Relaxed point defects in Bi3AsTe3 (P21/m)

Each is one defect in a periodic cell, named by the atoms that it adds and removes. Nearby atoms may have rearranged, and its site needn't be the most stable one. Unless it was free, the lattice is the bulk crystal's, which may come from another functional.

Cl in place of one Te atom (As8Bi24ClTe23, charge +1), relaxed in r2SCAN+rVV10:
56
Lattice="8.8095 -8.6701 0.1616 -8.8095 -8.6701 -0.1616 0.3536 -8.6701 -12.2449" pbc="T T T"
Te -2.934 -20.564 -10.955
Te -2.936 -11.955 -10.958
Te -7.213 -16.257 -10.855
Te 1.595 -20.568 -10.692
Te 1.654 -16.257 -10.694
Te 5.827 -16.257 -10.733
Te 1.59 -11.951 -10.695
Bi -0.786 -22.792 -10.603
Bi -0.606 -18.505 -10.607
Cl -2.648 -16.256 -10.609
Bi -0.603 -14.01 -10.605
Bi -0.788 -9.724 -10.602
Te -5.297 -14.116 -8.052
Bi -3.262 -11.925 -8.01
Te 3.512 -9.732 -7.892
Te 3.486 -18.43 -7.818
Bi -3.253 -16.258 -7.826
Bi 5.528 -16.257 -7.752
Te 3.486 -14.085 -7.818
Bi 5.547 -11.92 -7.848
As -0.883 -18.446 -7.738
As -0.884 -14.071 -7.738
As -0.926 -9.752 -7.715
As 7.884 -14.095 -7.553
Bi 0.927 -20.622 -7.473
Bi 0.939 -16.258 -7.534
Bi 0.926 -11.894 -7.476
Bi 0.912 -7.588 -7.535
Te -3.207 -16.257 -4.765
As -7.608 -11.937 -4.771
Te -3.206 -11.924 -4.702
As 1.203 -16.256 -4.63
As 1.202 -11.904 -4.611
Te -3.221 -7.588 -4.643
As 1.207 -7.586 -4.623
Bi -0.672 -18.424 -4.472
Bi -5.346 -14.056 -4.517
Bi -0.671 -14.087 -4.473
Te 5.604 -11.92 -4.54
Bi -5.318 -9.766 -4.514
Bi -0.691 -9.736 -4.454
Bi -0.691 -5.436 -4.453
Bi 3.491 -14.077 -4.352
Bi 3.464 -9.787 -4.355
Te -1.158 -14.096 -1.618
Te -5.4 -9.768 -1.559
Te -1.178 -9.726 -1.594
Te -1.178 -5.448 -1.591
Te 7.649 -9.745 -1.457
Bi 1.186 -16.259 -1.43
Te 3.407 -14.081 -1.396
Bi 1.17 -11.927 -1.441
Te 3.423 -9.758 -1.432
Bi 1.171 -7.587 -1.438
Te 3.426 -5.417 -1.433
Bi 1.169 -3.245 -1.44

Cl in place of one Te atom (As8Bi24ClTe23, charge -1), loosely relaxed in r2SCAN+rVV10:
56
Lattice="8.8095 -8.6701 0.1616 -8.8095 -8.6701 -0.1616 0.3536 -8.6701 -12.2449" pbc="T T T"
Te -2.973 -20.567 -10.89
Te -2.945 -16.255 -10.893
Te -2.978 -11.946 -10.884
Te -7.218 -16.255 -10.809
Te 1.625 -20.607 -10.688
Te 5.826 -16.254 -10.739
Te 1.62 -11.903 -10.692
Bi -0.773 -22.752 -10.624
Bi -0.697 -18.468 -10.607
Te 1.632 -16.259 -10.637
Bi -0.701 -14.042 -10.605
Bi -0.777 -9.759 -10.624
Bi -3.116 -16.258 -8.014
Te -5.249 -14.15 -7.926
Bi -3.221 -11.963 -7.919
Te 3.56 -18.43 -7.841
Bi 5.609 -16.255 -7.772
Te 3.559 -14.082 -7.84
Bi 5.586 -11.88 -7.764
Te 3.556 -9.692 -7.765
As -0.808 -18.458 -7.712
As -0.809 -14.058 -7.71
As -0.882 -9.769 -7.698
Bi 1.044 -20.623 -7.472
Bi 0.991 -16.258 -7.465
As 7.929 -14.072 -7.535
Bi 1.039 -11.893 -7.477
Bi 0.905 -7.586 -7.463
Cl -2.461 -16.258 -4.928
As -7.505 -11.924 -4.789
Te -3.111 -7.586 -4.658
As 1.328 -16.257 -4.612
Bi -5.51 -14.653 -4.557
Te -3.14 -12.045 -4.649
As 1.302 -11.923 -4.629
Bi -5.631 -9.783 -4.601
As 0.987 -7.588 -4.603
Bi -0.751 -18.572 -4.524
Bi -0.754 -13.943 -4.523
Te 5.669 -11.802 -4.494
Bi -1.104 -9.849 -4.515
Bi -1.104 -5.324 -4.514
Bi 3.179 -14.064 -4.436
Bi 3.301 -9.193 -4.397
Te -5.314 -9.777 -1.66
Te -1.041 -14.101 -1.593
Te -1.131 -9.805 -1.565
Te -1.131 -5.37 -1.561
Te 3.492 -14.066 -1.488
Te 3.454 -9.64 -1.463
Te 3.46 -5.534 -1.463
Bi 1.24 -16.257 -1.376
Bi 1.302 -11.859 -1.433
Te 7.776 -9.746 -1.432
Bi 1.305 -3.317 -1.433
Bi 1.139 -7.587 -1.348

Cl in place of one Te atom (As8Bi24ClTe23, atomic moments summing to 0.7 μB), relaxed in r2SCAN+rVV10:
56
Lattice="8.8095 -8.6701 0.1616 -8.8095 -8.6701 -0.1616 0.3536 -8.6701 -12.2449" pbc="T T T"
Te -2.977 -20.597 -10.9
Te -2.996 -16.26 -10.876
Te -2.976 -11.917 -10.896
Te -7.204 -16.26 -10.799
Te 1.609 -20.596 -10.656
Te 5.829 -16.26 -10.73
Te 1.609 -11.927 -10.657
Bi -0.772 -22.768 -10.63
Bi -0.734 -18.458 -10.624
Te 1.602 -16.258 -10.637
Bi -0.736 -14.06 -10.625
Bi -0.771 -9.75 -10.629
Bi -3.148 -16.26 -8.004
Te -5.237 -14.105 -7.891
Bi -3.187 -11.933 -7.939
Te 3.564 -18.427 -7.758
Bi 5.624 -16.258 -7.764
Te 3.565 -14.088 -7.754
Bi 5.621 -11.908 -7.781
As -0.83 -18.439 -7.668
As -0.834 -14.077 -7.668
As -0.856 -9.75 -7.676
Te 3.565 -9.739 -7.731
Bi 1.015 -20.613 -7.553
Bi 1.002 -16.257 -7.561
Bi 1.013 -11.903 -7.552
Bi 0.984 -7.585 -7.559
As 7.95 -14.093 -7.515
Cl -2.837 -16.256 -4.769
As -7.492 -11.927 -4.751
Te -3.062 -11.955 -4.667
Te -3.065 -7.585 -4.651
As 1.318 -16.256 -4.571
Bi -5.623 -14.181 -4.566
As 1.317 -11.916 -4.588
Bi -5.629 -9.771 -4.587
Bi -1.045 -9.778 -4.551
As 1.275 -7.587 -4.562
Bi -1.044 -5.395 -4.551
Bi -0.882 -18.466 -4.538
Bi -0.881 -14.047 -4.537
Te 5.746 -11.888 -4.51
Bi 3.181 -14.068 -4.424
Bi 3.186 -9.66 -4.405
Te -1.036 -14.103 -1.607
Te -5.302 -9.773 -1.634
Te -1.07 -9.766 -1.57
Te -1.071 -5.405 -1.571
Bi 1.302 -16.258 -1.459
Te 3.5 -14.07 -1.47
Bi 1.272 -11.9 -1.458
Te 3.486 -9.723 -1.463
Te 3.482 -5.445 -1.462
Bi 1.271 -3.27 -1.46
Te 7.769 -9.741 -1.446
Bi 1.22 -7.584 -1.446

Cl in place of one Te atom (As8Bi24ClTe23, charge +1), relaxed in HSE06:
56
Lattice="8.8095 -8.6701 0.1616 -8.8095 -8.6701 -0.1616 0.3536 -8.6701 -12.2449" pbc="T T T"
Te -2.899 -20.585 -10.917
Te -7.205 -16.256 -10.884
Te -2.901 -11.927 -10.917
Te 1.599 -20.553 -10.725
Te 1.66 -16.257 -10.727
Te 5.865 -16.256 -10.708
Te 1.597 -11.968 -10.721
Bi -0.768 -22.796 -10.59
Bi -0.589 -18.509 -10.604
Cl -2.654 -16.26 -10.587
Bi -0.592 -14.007 -10.606
Bi -0.768 -9.717 -10.591
Te -5.283 -14.112 -8.073
Bi -3.283 -11.929 -8.02
Bi 5.525 -11.916 -7.857
Te 3.524 -9.732 -7.91
As -0.861 -18.452 -7.775
Te 3.498 -18.432 -7.834
Bi -3.28 -16.258 -7.838
Bi 5.5 -16.258 -7.767
As -0.86 -14.064 -7.776
Te 3.497 -14.085 -7.832
As -0.909 -9.747 -7.75
As 7.899 -14.099 -7.588
Bi 0.928 -20.625 -7.469
Bi 0.94 -16.259 -7.512
Bi 0.928 -11.891 -7.468
Bi 0.906 -7.587 -7.513
Te -3.243 -16.256 -4.765
As -7.644 -11.944 -4.804
As 1.161 -16.256 -4.668
Te -3.242 -11.918 -4.693
As 1.168 -7.586 -4.664
As 1.167 -11.899 -4.643
Te -3.254 -7.586 -4.647
Bi -5.326 -14.048 -4.497
Te 5.568 -11.923 -4.529
Bi -5.292 -9.763 -4.476
Bi -0.667 -18.421 -4.444
Bi -0.667 -14.091 -4.444
Bi -0.682 -9.738 -4.431
Bi -0.682 -5.437 -4.429
Bi 3.518 -14.08 -4.314
Bi 3.483 -9.795 -4.335
Te -1.136 -14.089 -1.619
Te -5.433 -9.766 -1.558
Te -1.151 -9.731 -1.605
Te -1.153 -5.446 -1.605
Te 7.674 -9.756 -1.458
Bi 1.173 -16.257 -1.386
Te 3.375 -14.076 -1.397
Bi 1.167 -11.927 -1.413
Te 3.395 -9.761 -1.448
Bi 1.163 -7.587 -1.403
Te 3.398 -5.417 -1.448
Bi 1.167 -3.25 -1.412

Cl in place of one Te atom (As8Bi24ClTe23, atomic moments summing to 0.7 μB), relaxed in HSE06:
56
Lattice="8.8095 -8.6701 0.1616 -8.8095 -8.6701 -0.1616 0.3536 -8.6701 -12.2449" pbc="T T T"
Te -2.888 -20.587 -10.899
Te -7.209 -16.26 -10.883
Te -2.889 -11.931 -10.9
Te 1.599 -20.56 -10.719
Te 1.666 -16.257 -10.726
Te 5.861 -16.258 -10.697
Te 1.598 -11.961 -10.722
Bi -0.77 -22.802 -10.59
Bi -0.579 -18.513 -10.591
Cl -2.63 -16.263 -10.563
Bi -0.582 -14.005 -10.592
Bi -0.771 -9.714 -10.592
Te -5.24 -14.121 -8.031
Bi -3.254 -11.93 -7.986
Te 3.571 -9.725 -7.867
As -0.832 -18.467 -7.757
Te 3.512 -18.44 -7.811
Bi -3.222 -16.257 -7.776
Te 3.512 -14.075 -7.81
As -0.833 -14.049 -7.757
Bi 5.555 -11.915 -7.822
Bi 5.505 -16.258 -7.741
As -0.896 -9.733 -7.746
As 7.914 -14.113 -7.584
Bi 0.941 -20.647 -7.467
Bi 0.947 -16.258 -7.505
Bi 0.94 -11.868 -7.469
Bi 0.92 -7.588 -7.519
As -7.639 -11.964 -4.804
Te -3.234 -16.256 -4.732
As 1.16 -16.257 -4.667
Te -3.252 -11.916 -4.674
As 1.178 -7.587 -4.667
As 1.171 -11.881 -4.643
Te -3.28 -7.588 -4.64
Bi -0.657 -18.434 -4.479
Bi -5.331 -14.053 -4.524
Bi -0.657 -14.08 -4.478
Te 5.558 -11.929 -4.51
Bi -5.321 -9.767 -4.515
Bi 3.49 -14.078 -4.353
Bi 3.479 -9.791 -4.359
Bi -0.679 -9.724 -4.449
Bi -0.679 -5.451 -4.45
Te -1.138 -14.086 -1.634
Te -5.443 -9.769 -1.583
Te -1.151 -9.728 -1.607
Te -1.149 -5.449 -1.608
Te 3.392 -9.759 -1.46
Te 7.671 -9.764 -1.474
Te 3.392 -5.418 -1.462
Bi 1.166 -16.259 -1.401
Te 3.368 -14.079 -1.42
Bi 1.165 -11.93 -1.424
Bi 1.164 -7.589 -1.412
Bi 1.165 -3.247 -1.424

I in place of one Te atom (As8Bi24ITe23, charge +1), relaxed in r2SCAN+rVV10:
56
Lattice="8.8095 -8.6701 0.1616 -8.8095 -8.6701 -0.1616 0.3536 -8.6701 -12.2449" pbc="T T T"
Te -2.925 -20.591 -10.948
I -3.02 -16.26 -10.947
Te -2.931 -11.921 -10.949
Te -7.207 -16.262 -10.845
Te 1.613 -20.586 -10.685
Te 1.631 -16.256 -10.69
Te 5.839 -16.258 -10.742
Te 1.608 -11.93 -10.688
Bi -0.767 -22.8 -10.599
Bi -0.604 -18.537 -10.609
Bi -0.607 -13.981 -10.61
Bi -0.773 -9.718 -10.599
Te -5.309 -14.102 -7.996
Bi -3.263 -11.92 -7.999
Te 3.482 -18.428 -7.808
Bi -3.274 -16.259 -7.78
Bi 5.53 -16.256 -7.766
Te 3.482 -14.085 -7.811
Bi 5.547 -11.925 -7.835
Te 3.498 -9.747 -7.832
As -0.899 -18.439 -7.739
As -0.902 -14.078 -7.739
As -0.927 -9.751 -7.711
Bi 0.92 -20.613 -7.478
Bi 0.93 -16.258 -7.541
As 7.885 -14.095 -7.549
Bi 0.916 -11.904 -7.478
Bi 0.912 -7.589 -7.528
As -7.595 -11.931 -4.768
Te -3.203 -16.256 -4.713
Te -3.195 -11.924 -4.696
Te -3.199 -7.586 -4.651
As 1.216 -16.255 -4.626
As 1.215 -11.91 -4.605
As 1.217 -7.586 -4.618
Bi -0.652 -18.423 -4.468
Bi -5.331 -14.058 -4.502
Bi -0.652 -14.088 -4.467
Te 5.614 -11.919 -4.531
Bi -5.297 -9.761 -4.518
Bi -0.671 -9.744 -4.458
Bi -0.671 -5.426 -4.458
Bi 3.512 -14.083 -4.361
Bi 3.478 -9.783 -4.339
Te -1.142 -14.093 -1.613
Te -5.39 -9.776 -1.57
Te -1.155 -9.743 -1.596
Te -1.157 -5.429 -1.598
Te 7.662 -9.747 -1.452
Bi 1.204 -16.26 -1.428
Te 3.421 -14.075 -1.413
Bi 1.188 -11.93 -1.437
Te 3.428 -9.757 -1.414
Bi 1.177 -7.588 -1.436
Te 3.428 -5.418 -1.414
Bi 1.184 -3.244 -1.439

I in place of one Te atom (As8Bi24ITe23, charge -1), relaxed in r2SCAN+rVV10:
56
Lattice="8.8095 -8.6701 0.1616 -8.8095 -8.6701 -0.1616 0.3536 -8.6701 -12.2449" pbc="T T T"
Te -3.059 -16.26 -10.895
Te -3.028 -20.596 -10.823
Te -7.27 -16.265 -10.768
Te -3.031 -11.926 -10.823
Bi -0.818 -22.765 -10.717
Bi -0.783 -18.456 -10.727
Bi -0.783 -14.063 -10.73
Bi -0.822 -9.751 -10.715
Te 1.549 -20.574 -10.624
Te 1.538 -16.264 -10.621
Te 5.787 -16.257 -10.645
Te 1.542 -11.948 -10.624
Bi -3.184 -16.26 -8.021
Te -5.278 -14.094 -7.784
Bi -3.158 -11.942 -7.827
Bi 1.005 -16.256 -7.68
Bi 5.652 -11.905 -7.665
Bi 0.977 -7.588 -7.654
Bi 0.994 -20.57 -7.636
As -0.87 -18.406 -7.624
Te 3.584 -18.422 -7.645
Bi 5.692 -16.26 -7.64
As -0.871 -14.108 -7.625
Te 3.587 -14.098 -7.641
Bi 0.994 -11.946 -7.636
As -0.861 -9.776 -7.636
Te 3.532 -9.758 -7.626
As 7.946 -14.069 -7.473
As -7.562 -11.876 -4.714
Bi -0.628 -9.801 -4.657
Bi -0.632 -5.373 -4.66
Bi -0.562 -18.34 -4.596
Bi -0.562 -14.171 -4.6
As 1.257 -11.964 -4.552
As 1.328 -16.254 -4.527
I -3.287 -16.246 -4.493
Bi -5.51 -13.974 -4.519
Te -3.16 -11.948 -4.541
Bi -5.206 -9.769 -4.523
Te -3.108 -7.589 -4.509
As 1.257 -7.586 -4.539
Bi 3.608 -14.073 -4.359
Te 5.65 -11.888 -4.381
Bi 3.303 -9.861 -4.361
Bi 1.22 -16.256 -1.552
Te -1.197 -14.124 -1.582
Te -1.191 -9.773 -1.574
Bi 1.134 -7.589 -1.58
Te -1.191 -5.41 -1.573
Bi 1.141 -11.942 -1.535
Te -5.404 -9.774 -1.54
Bi 1.14 -3.232 -1.535
Te 3.408 -14.071 -1.375
Te 3.361 -9.769 -1.389
Te 7.616 -9.718 -1.418
Te 3.362 -5.404 -1.387

I in place of one Te atom (As8Bi24ITe23, charge +1), relaxed in HSE06:
56
Lattice="8.8095 -8.6701 0.1616 -8.8095 -8.6701 -0.1616 0.3536 -8.6701 -12.2449" pbc="T T T"
Te -2.893 -20.596 -10.91
Te -7.199 -16.257 -10.879
I -2.99 -16.257 -10.922
Te -2.896 -11.915 -10.909
Te 1.622 -20.576 -10.721
Te 1.642 -16.258 -10.723
Te 5.87 -16.256 -10.713
Te 1.621 -11.937 -10.719
Bi -0.755 -22.803 -10.59
Bi -0.585 -18.535 -10.606
Bi -0.584 -13.979 -10.606
Bi -0.756 -9.71 -10.589
Te -5.299 -14.098 -8.011
Bi -3.284 -11.922 -8.008
As -0.878 -18.442 -7.777
Te 3.495 -18.429 -7.834
Bi -3.306 -16.258 -7.792
Bi 5.5 -16.257 -7.773
As -0.878 -14.073 -7.776
Te 3.494 -14.085 -7.833
Bi 5.527 -11.923 -7.847
Te 3.509 -9.749 -7.849
As -0.911 -9.749 -7.748
As 7.899 -14.096 -7.586
Bi 0.92 -20.615 -7.468
Bi 0.932 -16.258 -7.519
Bi 0.919 -11.9 -7.467
Bi 0.908 -7.588 -7.508
As -7.632 -11.942 -4.806
Te -3.235 -16.256 -4.714
As 1.176 -16.256 -4.669
Te -3.227 -11.917 -4.687
Te -3.239 -7.587 -4.651
As 1.182 -7.586 -4.66
As 1.178 -11.902 -4.644
Bi -5.312 -14.046 -4.478
Te 5.583 -11.923 -4.525
Bi -5.28 -9.762 -4.488
Bi -0.651 -18.421 -4.439
Bi -0.651 -14.092 -4.439
Bi -0.666 -9.74 -4.428
Bi -0.666 -5.434 -4.428
Bi 3.531 -14.08 -4.325
Bi 3.497 -9.798 -4.315
Te -1.127 -14.093 -1.619
Te -5.417 -9.772 -1.574
Te -1.138 -9.74 -1.605
Te -1.135 -5.436 -1.606
Te 7.683 -9.755 -1.456
Bi 1.191 -16.258 -1.386
Te 3.392 -14.076 -1.41
Bi 1.178 -11.93 -1.403
Te 3.403 -9.761 -1.425
Bi 1.171 -7.589 -1.396
Te 3.405 -5.42 -1.426
Bi 1.18 -3.247 -1.402

I in place of one Te atom (As8Bi24ITe23, atomic moments summing to 0.7 μB), relaxed in HSE06:
56
Lattice="8.8095 -8.6701 0.1616 -8.8095 -8.6701 -0.1616 0.3536 -8.6701 -12.2449" pbc="T T T"
Te -2.893 -20.607 -10.891
Te -7.196 -16.261 -10.879
I -2.989 -16.26 -10.896
Te -2.89 -11.911 -10.892
Te 1.621 -20.581 -10.718
Te 1.641 -16.259 -10.719
Te 5.868 -16.261 -10.696
Te 1.618 -11.938 -10.72
Bi -0.759 -22.808 -10.585
Bi -0.586 -18.543 -10.595
Bi -0.586 -13.977 -10.594
Bi -0.76 -9.711 -10.584
Te -5.262 -14.102 -7.981
Bi -3.26 -11.921 -7.975
As -0.859 -18.459 -7.76
Te 3.505 -18.434 -7.814
As -0.859 -14.06 -7.76
Te 3.506 -14.084 -7.812
Bi 5.551 -11.927 -7.812
Te 3.548 -9.748 -7.815
Bi -3.26 -16.26 -7.744
Bi 5.504 -16.259 -7.742
As -0.898 -9.734 -7.74
As 7.912 -14.116 -7.579
Bi 0.926 -20.639 -7.465
Bi 0.928 -16.258 -7.512
Bi 0.925 -11.88 -7.467
Bi 0.921 -7.59 -7.513
As -7.633 -11.955 -4.804
Te -3.24 -16.259 -4.701
As 1.169 -16.258 -4.67
Te -3.244 -11.915 -4.667
As 1.188 -7.59 -4.663
As 1.176 -11.892 -4.643
Te -3.266 -7.589 -4.642
Bi -0.65 -18.429 -4.473
Bi -5.327 -14.053 -4.508
Bi -0.65 -14.088 -4.473
Te 5.567 -11.932 -4.505
Bi -5.308 -9.766 -4.523
Bi -0.666 -9.734 -4.451
Bi -0.666 -5.446 -4.451
Bi 3.502 -14.082 -4.361
Bi 3.483 -9.797 -4.343
Te -1.127 -14.087 -1.629
Te -5.43 -9.773 -1.594
Te -1.139 -9.741 -1.612
Te -1.138 -5.439 -1.611
Te 7.682 -9.764 -1.466
Bi 1.182 -16.26 -1.401
Te 3.379 -14.076 -1.43
Bi 1.175 -11.932 -1.414
Te 3.392 -9.759 -1.439
Bi 1.167 -7.59 -1.404
Te 3.393 -5.421 -1.441
Bi 1.175 -3.248 -1.414

Ge in place of one Bi atom (As8Bi23GeTe24, charge -1), relaxed in r2SCAN+rVV10:
56
Lattice="8.8095 -8.6701 0.1616 -8.8095 -8.6701 -0.1616 0.3536 -8.6701 -12.2449" pbc="T T T"
Bi -0.898 -22.77 -10.767
Te -3.159 -20.59 -10.779
Bi -0.932 -18.423 -10.788
Te -3.161 -16.255 -10.779
Bi -0.932 -14.089 -10.79
Te -3.162 -11.925 -10.78
Bi -0.9 -9.745 -10.766
Te 1.394 -20.588 -10.675
Te -7.434 -16.257 -10.717
Te 1.392 -16.257 -10.682
Te 1.394 -11.926 -10.674
Te 5.655 -16.255 -10.593
Bi -2.761 -16.257 -7.822
Te -5.465 -14.232 -7.759
Bi -2.799 -11.914 -7.829
Ge 1.475 -7.585 -7.756
Bi 1.427 -20.66 -7.697
As -0.94 -18.423 -7.686
Bi 1.387 -16.258 -7.742
Bi 6.051 -16.258 -7.657
As -0.939 -14.093 -7.684
Bi 1.426 -11.854 -7.697
Bi 6.009 -11.931 -7.669
As -0.949 -9.781 -7.688
Te 3.43 -18.438 -7.559
Te 3.429 -14.08 -7.562
Te 3.344 -9.612 -7.6
As 7.859 -14.064 -7.527
Bi -0.613 -18.418 -4.677
Bi -0.612 -14.096 -4.678
As -7.585 -11.925 -4.733
Bi -0.618 -9.743 -4.716
Bi -0.62 -5.43 -4.718
As 1.224 -11.918 -4.571
As 1.221 -7.586 -4.641
Te -3.185 -16.258 -4.481
As 1.228 -16.257 -4.515
Bi -5.251 -14.095 -4.494
Te -3.189 -11.932 -4.485
Te -3.182 -7.588 -4.459
Bi -5.245 -9.754 -4.431
Bi 3.563 -14.092 -4.27
Te 5.617 -11.913 -4.326
Bi 3.557 -9.749 -4.337
Bi 1.136 -7.583 -1.698
Te -1.218 -14.093 -1.604
Bi 1.142 -11.906 -1.605
Te -1.229 -9.757 -1.62
Te -1.23 -5.409 -1.621
Bi 1.144 -3.265 -1.603
Bi 1.14 -16.257 -1.538
Te -5.445 -9.764 -1.479
Te 7.589 -9.752 -1.442
Te 3.352 -9.743 -1.371
Te 3.354 -5.429 -1.366
Te 3.362 -14.078 -1.317

Ge in place of one Bi atom (As8Bi23GeTe24, charge +1), relaxed in r2SCAN+rVV10:
56
Lattice="8.8095 -8.6701 0.1616 -8.8095 -8.6701 -0.1616 0.3536 -8.6701 -12.2449" pbc="T T T"
Te -7.474 -16.257 -10.873
Te -3.194 -20.593 -10.82
Te -3.197 -11.921 -10.816
Bi -0.982 -22.768 -10.716
Te 1.3 -20.518 -10.693
Bi -0.949 -18.43 -10.684
Te 1.361 -16.256 -10.718
Bi -0.954 -14.086 -10.687
Te 1.295 -11.999 -10.696
Bi -0.983 -9.746 -10.717
Te 5.598 -16.256 -10.645
Te -3.362 -16.258 -10.098
Te -5.409 -14.086 -7.888
Bi -2.819 -11.971 -7.876
As -0.907 -18.337 -7.765
Ge -2.229 -16.256 -7.79
As -0.908 -14.175 -7.767
As -0.992 -9.778 -7.781
Bi 5.984 -16.257 -7.688
Bi 5.991 -11.869 -7.716
Te 3.399 -9.76 -7.729
Te 3.46 -18.487 -7.595
Bi 1.493 -16.255 -7.65
As 7.818 -14.063 -7.62
Te 3.46 -14.025 -7.597
Bi 1.36 -7.586 -7.64
Bi 1.396 -20.657 -7.527
Bi 1.393 -11.856 -7.528
Te -3.182 -16.254 -5.255
As -7.565 -11.949 -4.756
Bi -0.608 -18.4 -4.596
As 1.26 -16.254 -4.613
Bi -0.609 -14.109 -4.595
Te -3.19 -11.925 -4.583
As 1.244 -11.891 -4.594
Bi -0.642 -9.738 -4.594
Te -3.194 -7.587 -4.56
As 1.231 -7.585 -4.633
Bi -0.642 -5.432 -4.597
Bi -5.318 -14.023 -4.547
Te 5.621 -11.913 -4.426
Bi -5.252 -9.757 -4.419
Bi 3.493 -9.817 -4.39
Bi 3.558 -14.083 -4.261
Te -1.187 -14.088 -1.697
Te -1.179 -9.734 -1.661
Te -1.18 -5.437 -1.666
Bi 1.189 -7.585 -1.57
Bi 1.183 -16.255 -1.537
Bi 1.161 -11.899 -1.494
Te -5.439 -9.758 -1.46
Te 7.619 -9.752 -1.538
Bi 1.157 -3.271 -1.495
Te 3.421 -9.742 -1.449
Te 3.42 -5.428 -1.444
Te 3.37 -14.084 -1.299

Ge in place of one Bi atom (As8Bi23GeTe24, charge +3), relaxed in r2SCAN+rVV10:
56
Lattice="8.8095 -8.6701 0.1616 -8.8095 -8.6701 -0.1616 0.3536 -8.6701 -12.2449" pbc="T T T"
Te -3.11 -11.942 -10.857
Te -3.271 -20.555 -10.819
Te -7.416 -16.224 -10.75
Te -3.154 -16.166 -10.849
Bi -1.193 -22.73 -10.7
Te 1.386 -20.469 -10.725
Te 1.374 -16.316 -10.688
Te 5.571 -16.246 -10.658
Bi -0.799 -14.084 -10.656
Te 1.393 -11.839 -10.683
Bi -1.148 -18.314 -10.621
Bi -1.084 -9.807 -10.626
Te -5.902 -13.979 -10.043
As -0.934 -14.106 -7.758
Te 3.402 -18.523 -7.668
As -0.992 -18.44 -7.721
Bi -2.835 -16.215 -7.723
Te 3.378 -14.089 -7.676
Bi -2.785 -11.937 -7.719
As -0.957 -9.703 -7.724
Bi 5.936 -16.233 -7.61
As 7.799 -14.06 -7.618
Bi 5.907 -11.96 -7.604
Te 3.26 -9.538 -7.627
Bi 1.195 -20.584 -7.477
Bi 1.406 -16.324 -7.462
Bi 1.433 -11.853 -7.499
Ge 1.077 -7.891 -7.313
As -7.578 -11.946 -4.797
As 1.223 -7.617 -4.721
As 1.288 -16.284 -4.579
Te -3.128 -16.239 -4.588
Te -3.149 -11.964 -4.596
As 1.283 -11.901 -4.604
Te -3.168 -7.613 -4.583
Bi -0.63 -18.393 -4.486
Bi -0.553 -14.098 -4.547
Bi -0.638 -9.783 -4.483
Bi -0.634 -5.457 -4.547
Bi -5.317 -14.101 -4.386
Te 5.64 -11.907 -4.416
Bi -5.26 -9.781 -4.431
Bi 3.581 -14.097 -4.324
Bi 3.558 -9.731 -4.293
Te -1.039 -14.096 -1.663
Te -1.09 -9.842 -1.594
Te -1.132 -5.431 -1.64
Bi 1.339 -11.948 -1.545
Te -5.336 -9.791 -1.497
Bi 1.314 -16.227 -1.409
Te 3.547 -14.093 -1.352
Te 7.72 -9.693 -1.432
Bi 1.162 -7.649 -1.44
Te 3.444 -5.435 -1.383
Bi 1.16 -3.228 -1.43
Te 3.482 -9.732 -1.342

Ge in place of one Bi atom (As8Bi23GeTe24, charge +2, atomic moments summing to 0.6 μB), loosely relaxed in r2SCAN+rVV10:
56
Lattice="8.8095 -8.6701 0.1616 -8.8095 -8.6701 -0.1616 0.3536 -8.6701 -12.2449" pbc="T T T"
Te -2.929 -16.23 -10.93
Te -2.875 -11.823 -10.894
Te -2.918 -20.592 -10.847
Te 5.806 -16.261 -10.759
Te 1.576 -20.603 -10.675
Te 1.707 -16.22 -10.684
Te 1.611 -11.875 -10.684
Bi -0.811 -22.746 -10.571
Bi -0.746 -18.432 -10.643
Bi -0.718 -14.059 -10.644
Bi -0.755 -9.716 -10.573
Te -7.161 -16.165 -9.917
Te -5.35 -14.125 -8.136
Bi -3.214 -16.307 -7.963
Bi -3.282 -11.965 -7.898
Te 3.521 -9.776 -7.872
Bi 5.489 -16.275 -7.807
Te 3.437 -18.483 -7.748
As -0.877 -18.411 -7.744
Bi 0.904 -16.243 -7.659
As -0.885 -14.059 -7.741
Te 3.461 -14.039 -7.712
Bi 5.555 -11.89 -7.675
As -0.998 -9.695 -7.698
Bi 0.955 -20.669 -7.536
As 7.795 -14.165 -7.517
Bi 0.978 -11.878 -7.55
Ge 0.341 -7.583 -7.492
As 1.179 -7.587 -5.107
As -7.588 -11.929 -4.78
Te -3.194 -16.251 -4.71
Te -3.186 -11.961 -4.653
Te -3.18 -7.594 -4.668
As 1.23 -11.916 -4.616
Bi -0.645 -18.419 -4.475
As 1.271 -16.252 -4.491
Bi -5.31 -14.099 -4.547
Bi -0.651 -14.088 -4.47
Bi -5.267 -9.772 -4.519
Bi -0.657 -9.767 -4.536
Bi -0.662 -5.425 -4.525
Te 5.628 -11.883 -4.425
Bi 3.514 -9.761 -4.401
Bi 3.558 -14.083 -4.34
Bi 1.275 -16.261 -1.601
Te -1.1 -14.106 -1.601
Te -5.348 -9.772 -1.563
Te -1.128 -9.757 -1.633
Te -1.128 -5.422 -1.622
Bi 1.225 -11.924 -1.457
Te 3.429 -5.445 -1.464
Bi 1.215 -3.248 -1.458
Te 3.456 -14.084 -1.372
Te 3.418 -9.724 -1.443
Te 7.707 -9.738 -1.439
Bi 1.155 -7.6 -1.41
